Relaxed surfaces of Ga3Ge (Fm-3m)

Miller indices refer to the conventional cell with roughly a = 6.7 Å. A slab's termination, or an adsorbate's site, needn't be the most stable one. Unless it was free, the lattice is the bulk crystal's, which may come from another functional.

A (111) slab (24 Ga and 8 Ge atoms), relaxed in r2SCAN with the first 14 atoms held:
32
Lattice="4.6995 0 0 0 8.1397 0 0 0 29.2884" pbc="T T F"
Ga 0 0 11.766
Ga 2.35 4.07 11.766
Ga 0 2.713 12.726
Ga 2.35 6.783 12.726
Ga 2.35 1.357 13.685
Ga 0 5.426 13.685
Ge 0 0 14.644
Ge 2.35 4.07 14.644
Ga 0 2.713 15.603
Ga 2.35 6.783 15.603
Ga 2.35 1.357 16.563
Ga 0 5.426 16.563
Ga 0 0 17.522
Ga 2.35 4.07 17.522
Ge 0 2.568 7.641
Ga 2.35 1.296 8.291
Ga 0 5.387 8.296
Ga 0 7.999 8.567
Ga 2.35 4.127 8.77
Ga 2.35 6.874 9.747
Ga 0 2.64 10.157
Ge 2.35 1.333 11.018
Ge 0 5.427 10.981
Ge 0 2.737 18.271
Ge 2.35 6.782 18.308
Ga 2.35 1.43 19.131
Ga 0 5.336 19.542
Ga 0 8.082 20.519
Ga 2.35 4.21 20.721
Ga 0 2.774 20.998
Ga 2.35 6.823 20.993
Ge 2.35 1.502 21.648

A (111) slab with Ge beyond the crystal's formula (9 Ga and 4 Ge atoms), relaxed in r2SCAN:
13
Lattice="4.6995 0 0 -2.3497 4.0699 0 0 0 27.3698" pbc="T T F"
Ga 0 0 8.104
Ge 0 2.713 8.196
Ga 2.35 1.357 9.172
Ga 0 2.713 10.82
Ge 2.35 1.357 11.799
Ga 0 0 12.619
Ga 0 2.713 13.685
Ga 2.35 1.357 14.751
Ge 0 0 15.571
Ga 0 2.713 16.55
Ga 0 0 18.198
Ge 0 2.713 19.174
Ga 2.35 1.357 19.266
